Relaxed point defects in Na3ErV2O8 (P21/c)

Each is one defect in a periodic cell, named by the atoms that it adds and removes. Nearby atoms may have rearranged, and its site needn't be the most stable one. Unless it was free, the lattice is the bulk crystal's, which may come from another functional.

Mg in place of one Na atom (Er8MgNa23O64V16, charge +1), relaxed in r2SCAN:
112
Lattice="0.3869 9.7011 7.142 -0.3869 9.7011 -7.142 -10.543 0 7.1592" pbc="T T T"
O -0.582 8.431 -5.467
O -1.965 10.97 -3.775
O -3.85 8.396 -3.361
O -1.241 8.341 -2.219
Na -0.154 6.204 -2.085
Na -0.193 15.913 -2.097
V -2.915 7.917 -1.991
O -5.205 11.075 -1.863
O -3.168 6.211 -1.722
Na -2.747 11.063 -1.452
O -1.67 3.486 -1.379
O -1.661 13.193 -1.41
O -3.488 8.757 -0.663
O -4.57 13.278 -0.203
Er -2.74 4.855 0.002
Na -5.39 9.729 0.014
Er -2.745 14.54 -0.01
O -6.364 6.119 0.201
O -0.924 6.16 0.216
O -0.901 15.802 0.192
Mg -10.723 9.9 0.253
O -1.668 0.928 0.65
O -7.324 10.705 0.573
O -1.908 10.665 0.714
O -3.79 15.885 1.434
O -3.792 6.15 1.459
Na -8.101 8.259 1.514
Na -2.69 8.317 1.492
V 0.008 16.369 1.536
Na -2.723 18.032 1.463
V -5.468 6.608 1.597
V -0.005 6.642 1.598
V -5.471 16.313 1.601
O -2.272 3.443 1.72
O -7.839 13.147 1.749
O -2.3 13.197 1.741
O -5.694 8.327 1.828
O -0.22 8.355 1.886
O -9.745 10.887 1.87
V -8.041 11.425 1.888
V -2.431 1.728 1.954
V -2.538 11.491 2.025
O -4.087 1.228 2.086
Na -5.269 3.424 2.079
Na -5.314 13.179 2.099
O -4.219 11.049 2.171
O -6.117 5.81 2.912
O -0.618 5.804 2.909
O -6.082 15.476 2.916
O -0.607 15.622 2.901
O -7.221 10.864 3.292
O -1.637 11.013 3.428
Na -2.572 4.882 3.534
Na -2.593 14.664 3.488
Er -10.691 9.67 3.592
Er -5.291 9.688 3.562
Er 0.157 9.725 3.624
Na -8.002 14.556 3.615
Er -5.257 19.393 3.568
Na -7.956 4.727 3.661
O -8.911 8.376 3.756
O -3.465 8.435 3.783
O -4.471 3.906 4.223
O -9.926 13.597 4.24
O -4.436 13.59 4.225
O -9.929 3.741 4.261
Na -5.238 6.207 5.04
O -0.888 8.343 4.991
O -6.341 8.351 5.002
Na -5.273 15.956 5.059
O -6.409 18.166 5.087
V -8.015 7.896 5.159
V -2.565 7.933 5.17
O -10.267 11.053 5.28
O -4.912 11.069 5.285
V -8.074 17.704 5.264
O -8.253 6.185 5.421
O -2.802 6.221 5.422
V -5.075 3.082 5.547
V -5.08 12.789 5.541
O -8.272 15.988 5.461
Na -7.762 1.389 5.58
V -10.554 3.027 5.637
Na -7.827 11.081 5.648
V -10.53 12.766 5.56
O -6.755 3.521 5.719
Na -2.416 11.055 5.722
O -6.755 13.26 5.678
O -8.646 8.716 6.47
O -3.162 8.775 6.492
O -8.782 18.518 6.594
O -9.623 13.256 6.942
O -4.171 13.26 6.936
O -9.667 3.628 6.98
Na -5.168 9.613 7.077
Er -7.803 14.545 7.149
Er -7.802 4.865 7.166
Na -10.514 9.738 7.195
O -5.971 6.113 7.349
O -7.05 10.637 7.789
O -8.879 15.895 8.541
O -8.872 6.2 8.581
Na -7.813 8.349 8.648
O -7.37 13.182 8.863
O -5.347 8.32 9.005
V -7.619 11.474 9.121
Na -10.392 13.186 9.246
Na -10.367 3.548 9.259
O -9.287 11.046 9.367
O -6.659 10.997 10.477
O -8.533 8.495 11.003
O -9.931 10.96 12.711

Mg in place of one Na atom (Er8MgNa23O64V16, atomic moments summing to 0.9 μB), loosely relaxed in r2SCAN:
112
Lattice="0.3869 9.7011 7.142 -0.3869 9.7011 -7.142 -10.543 0 7.1592" pbc="T T T"
O -0.582 8.43 -5.456
O -1.966 10.969 -3.754
O -3.855 8.388 -3.367
O -1.244 8.339 -2.226
Na -0.153 6.2 -2.095
Na -0.163 15.918 -2.109
V -2.918 7.916 -1.995
O -5.205 11.076 -1.866
O -3.171 6.209 -1.723
Na -2.753 11.062 -1.452
O -1.668 3.491 -1.378
O -1.661 13.19 -1.408
O -3.496 8.761 -0.669
O -4.564 13.285 -0.21
Er -2.733 4.852 0.007
Na -5.432 9.694 -0.018
Er -2.738 14.543 -0.01
O -6.358 6.111 0.21
O -0.922 6.162 0.208
O -0.898 15.805 0.179
Mg -10.716 9.903 0.265
O -7.32 10.72 0.567
O -1.652 0.93 0.661
O -1.903 10.67 0.711
O -3.777 15.892 1.438
O -3.788 6.159 1.463
Na -8.12 8.272 1.529
Na -2.691 8.337 1.482
V 0.005 16.368 1.534
Na -2.711 18.058 1.462
V -5.468 6.61 1.605
V -0.004 6.644 1.594
V -5.462 16.314 1.609
O -2.277 3.456 1.719
O -2.298 13.205 1.739
O -5.706 8.33 1.828
O -7.831 13.164 1.758
O -0.22 8.358 1.888
O -9.745 10.879 1.881
V -8.036 11.43 1.895
V -2.432 1.732 1.965
V -2.533 11.495 2.027
O -4.093 1.219 2.094
Na -5.258 3.404 2.069
Na -5.32 13.169 2.086
O -4.214 11.047 2.173
O -6.113 5.815 2.927
O -0.622 5.805 2.906
O -6.069 15.487 2.932
O -0.614 15.614 2.896
O -7.211 10.871 3.307
O -1.632 11.014 3.431
Na -2.594 4.911 3.51
Na -2.613 14.685 3.47
Er -10.699 9.682 3.589
Er -5.302 9.697 3.558
Er 0.172 9.724 3.631
Na -7.978 14.541 3.631
Er -5.255 19.393 3.567
Na -7.936 4.714 3.678
O -8.914 8.385 3.771
O -3.47 8.431 3.777
O -4.468 3.901 4.21
O -9.92 13.604 4.247
O -4.438 13.587 4.214
O -9.914 3.734 4.264
O -0.888 8.33 4.981
O -6.338 8.359 5.017
Na -5.249 6.205 5.057
Na -5.277 15.971 5.076
O -6.393 18.187 5.099
V -8.015 7.899 5.17
V -2.568 7.932 5.166
O -10.257 11.055 5.284
O -4.906 11.068 5.288
V -8.066 17.709 5.275
O -8.248 6.184 5.428
O -2.82 6.221 5.428
V -5.072 3.084 5.54
V -5.078 12.79 5.537
O -8.262 15.981 5.467
Na -7.752 1.38 5.58
V -10.55 3.026 5.643
Na -7.816 11.078 5.634
V -10.527 12.767 5.563
O -6.755 3.529 5.71
Na -2.394 11.049 5.746
O -6.755 13.261 5.676
O -8.647 8.711 6.489
O -3.151 8.79 6.487
O -8.787 18.515 6.613
O -4.169 13.267 6.932
O -9.667 3.629 6.991
O -9.627 13.26 6.951
Na -5.173 9.597 7.067
Er -7.809 14.554 7.147
Er -7.801 4.854 7.178
Na -10.482 9.779 7.23
O -5.965 6.102 7.363
O -7.044 10.647 7.779
O -8.877 15.895 8.547
O -8.868 6.2 8.584
Na -7.811 8.342 8.665
O -7.37 13.189 8.866
O -5.347 8.323 9
V -7.617 11.478 9.115
Na -10.374 3.542 9.268
Na -10.39 13.204 9.259
O -9.29 11.043 9.351
O -6.657 10.997 10.471
O -8.526 8.504 11.002
O -9.936 10.956 12.717

Mg in place of one Na atom (Er8MgNa23O64V16, charge +1), relaxed in HSE06:
112
Lattice="0.3869 9.7011 7.142 -0.3869 9.7011 -7.142 -10.543 0 7.1592" pbc="T T T"
O -0.572 8.421 -5.469
O -1.962 10.974 -3.791
O -3.861 8.389 -3.341
O -1.26 8.346 -2.231
Na -0.155 6.209 -2.08
Na -0.192 15.922 -2.094
V -2.919 7.919 -1.988
O -5.212 11.088 -1.869
O -3.159 6.223 -1.717
Na -2.748 11.069 -1.457
O -1.652 3.49 -1.369
O -1.643 13.197 -1.403
O -3.482 8.752 -0.673
O -4.562 13.273 -0.225
Er -2.741 4.854 0
Na -5.393 9.728 0.013
Er -2.743 14.54 -0.011
O -6.37 6.122 0.22
O -0.93 6.163 0.232
O -0.905 15.805 0.207
Mg -10.722 9.898 0.252
O -7.331 10.714 0.58
O -1.669 0.93 0.661
O -1.916 10.669 0.723
O -3.81 6.146 1.446
O -3.806 15.883 1.422
Na -8.103 8.255 1.523
Na -2.691 8.311 1.496
V 0.007 16.366 1.535
Na -2.723 18.028 1.47
V -5.473 6.604 1.599
V -0.009 6.638 1.599
V -5.473 16.309 1.604
O -2.279 3.429 1.715
O -7.846 13.134 1.743
O -2.307 13.186 1.735
O -5.688 8.315 1.833
O -0.212 8.34 1.893
O -9.731 10.882 1.877
V -8.039 11.421 1.885
V -2.426 1.725 1.952
V -2.535 11.489 2.022
O -4.066 1.223 2.097
Na -5.268 3.415 2.071
Na -5.312 13.172 2.09
O -4.201 11.045 2.181
O -6.11 5.815 2.904
O -0.612 5.809 2.899
O -6.073 15.482 2.909
O -0.599 15.631 2.889
O -7.215 10.871 3.275
O -1.632 11.016 3.409
Na -2.574 4.888 3.532
Na -2.594 14.666 3.486
Er -10.691 9.67 3.589
Er -5.293 9.688 3.56
Er 0.157 9.724 3.625
Na -7.998 14.554 3.615
Er -5.258 19.393 3.568
Na -7.954 4.725 3.662
O -8.917 8.374 3.778
O -3.472 8.431 3.8
O -4.478 3.903 4.23
O -9.931 13.595 4.249
O -4.443 13.583 4.234
O -9.936 3.731 4.272
Na -5.242 6.216 5.047
O -0.906 8.348 4.981
O -6.359 8.357 4.993
Na -5.274 15.962 5.068
O -6.428 18.171 5.079
V -8.018 7.9 5.163
V -2.569 7.938 5.173
O -10.277 11.067 5.274
O -4.92 11.081 5.28
V -8.077 17.707 5.268
O -8.246 6.198 5.427
O -2.796 6.235 5.429
V -5.071 3.086 5.541
V -5.078 12.791 5.538
O -8.263 16.002 5.467
Na -7.762 1.394 5.57
V -10.551 3.029 5.639
Na -7.827 11.087 5.641
V -10.525 12.771 5.556
O -6.738 3.524 5.73
Na -2.415 11.061 5.719
O -6.738 13.264 5.69
O -8.639 8.711 6.463
O -3.156 8.772 6.483
O -8.776 18.516 6.586
O -9.618 13.254 6.925
O -4.165 13.254 6.918
O -9.662 3.624 6.964
Na -5.172 9.609 7.077
Er -7.803 4.865 7.165
Na -10.511 9.742 7.2
Er -7.802 14.545 7.151
O -5.977 6.116 7.368
O -7.058 10.643 7.798
O -8.895 15.892 8.53
O -8.889 6.194 8.574
Na -7.813 8.34 8.656
O -7.38 13.17 8.858
O -5.34 8.307 9.011
V -7.614 11.471 9.119
Na -10.391 13.182 9.243
Na -10.366 3.54 9.255
O -9.267 11.04 9.379
O -6.649 11 10.457
O -8.537 8.489 11.022
O -9.941 10.97 12.713

Mg in place of one Na atom (Er8MgNa23O64V16, atomic moments summing to 1 μB), loosely relaxed in HSE06:
112
Lattice="0.3869 9.7011 7.142 -0.3869 9.7011 -7.142 -10.543 0 7.1592" pbc="T T T"
O -0.582 8.413 -5.439
O -1.955 10.985 -3.775
O -3.852 8.382 -3.366
O -1.266 8.321 -2.249
Na -0.158 6.193 -2.089
Na -0.138 15.942 -2.1
V -2.927 7.911 -2.006
O -5.184 11.098 -1.877
O -3.181 6.217 -1.725
O -1.65 3.482 -1.352
Na -2.777 11.048 -1.415
O -1.66 13.176 -1.41
O -3.491 8.754 -0.695
O -9.163 8.828 -0.469
Na -5.562 9.524 -0.167
O -4.559 13.284 -0.226
Er -2.754 4.853 -0.005
Er -2.73 14.533 -0.018
O -6.378 6.125 0.232
O -0.942 6.157 0.224
O -0.902 15.806 0.204
Mg -10.681 9.873 0.253
O -7.28 10.758 0.617
O -1.635 0.928 0.674
O -1.912 10.666 0.742
O -3.813 6.153 1.447
O -3.798 15.883 1.411
Na -8.142 8.24 1.529
Na -2.692 8.346 1.47
V -0.005 16.362 1.545
Na -2.729 18.044 1.46
V -5.478 6.607 1.606
V -0.017 6.637 1.589
V -5.467 16.306 1.594
O -2.272 3.433 1.712
O -2.281 13.2 1.738
O -5.695 8.32 1.824
O -7.846 13.156 1.767
O -0.229 8.335 1.875
O -9.709 10.886 1.904
V -8.024 11.439 1.911
V -2.41 1.726 1.955
V -2.502 11.501 2.048
O -4.042 1.22 2.08
Na -5.293 3.369 2.07
Na -5.319 13.153 2.086
O -4.166 11.079 2.25
O -6.112 5.827 2.918
O -0.613 5.805 2.893
O -6.063 15.49 2.906
O -0.636 15.628 2.889
O -7.204 10.891 3.306
O -1.581 11.036 3.415
Na -2.659 14.714 3.447
Na -2.597 4.908 3.512
Er -5.289 9.698 3.546
Er -10.698 9.671 3.599
Na -8.049 14.635 3.592
Er -5.284 19.375 3.576
Na -7.948 4.712 3.65
O -8.912 8.388 3.799
O -3.475 8.427 3.787
O -4.499 3.915 4.229
O -9.941 13.558 4.236
O -4.454 13.579 4.237
O -9.937 3.754 4.286
O -0.909 8.33 4.957
O -6.35 8.358 4.998
Na -5.239 6.21 5.053
Na -5.35 16.031 5.079
O -6.354 18.26 5.076
V -8.009 7.899 5.177
V -2.568 7.936 5.158
O -10.272 11.047 5.293
O -4.915 11.075 5.284
V -8.071 17.71 5.276
O -8.236 6.193 5.423
O -2.81 6.235 5.426
V -5.071 3.082 5.544
V -5.079 12.786 5.545
O -8.333 15.935 5.486
Na -7.733 1.291 5.583
V -10.548 3.028 5.645
Na -7.818 11.102 5.631
V -10.539 12.753 5.552
O -6.745 3.493 5.743
Na -2.385 11.052 5.717
O -6.737 13.244 5.709
O -8.624 8.698 6.487
O -3.144 8.784 6.466
O -9.644 13.243 6.922
O -4.166 13.25 6.927
O -9.664 3.622 6.976
Na -5.18 9.594 7.056
Er -7.845 14.581 7.098
Er -7.808 4.849 7.162
Na -10.425 9.839 7.294
O -5.978 6.102 7.366
O -7.049 10.657 7.781
O -8.899 6.187 8.553
O -8.912 15.864 8.581
Na -7.808 8.314 8.697
O -7.399 13.18 8.839
O -5.327 8.304 8.982
V -7.61 11.487 9.102
Na -10.376 3.532 9.249
Na -10.378 13.201 9.259
O -9.267 11.05 9.357
O -6.615 11.061 10.433
Er -10.306 9.684 10.793
O -8.511 8.515 10.931
O -9.938 10.979 12.713
